Relaxed surfaces of W2S13Bi3Al3 (P312)

Miller indices refer to the conventional cell with roughly a = 6.4 Å, c = 25.2 Å. A slab's termination, or an adsorbate's site, needn't be the most stable one. Unless it was free, the lattice is the bulk crystal's, which may come from another functional.

A (0001) slab (6 Al, 6 Bi, 26 S and 4 W atoms), relaxed in r2SCAN+rVV10:
42
Lattice="6.5095 0 0 -3.2548 5.6374 0 0 0 37.5083" pbc="T T F"
S 1.084 1.881 7.37
S -2.168 3.758 7.37
S 1.084 5.636 7.37
Al 0 0 8.28
Al 3.255 1.879 8.28
Al 0 3.758 8.286
S 0 0 10.435
S 3.255 1.879 10.434
S 0 3.758 10.444
Bi 2.169 0.001 12.341
Bi 5.424 1.878 12.341
Bi 2.171 3.758 12.341
S 1.079 1.888 13.912
S -2.159 3.759 13.912
S 1.08 5.628 13.912
S 1.63 0.935 17.221
S 4.884 0.944 17.221
S 0 3.758 17.215
S 3.249 3.758 17.221
W 0 0 18.754
W -1.626 2.82 18.754
W 1.626 2.82 18.754
W 0 5.636 18.754
S 1.625 0.944 20.287
S 4.879 0.935 20.287
S 0 3.758 20.294
S 3.26 3.758 20.287
S -1.079 1.888 23.596
S 2.159 3.759 23.596
S -1.08 5.628 23.596
Bi 4.34 0.001 25.167
Bi 1.086 1.878 25.167
Bi 4.338 3.758 25.167
S 0 0 27.074
S 3.255 1.879 27.074
S 0 3.758 27.064
Al 0 0 29.228
Al 3.255 1.879 29.228
Al 0 3.758 29.222
S -1.084 1.881 30.138
S 2.168 3.758 30.138
S -1.084 5.636 30.138
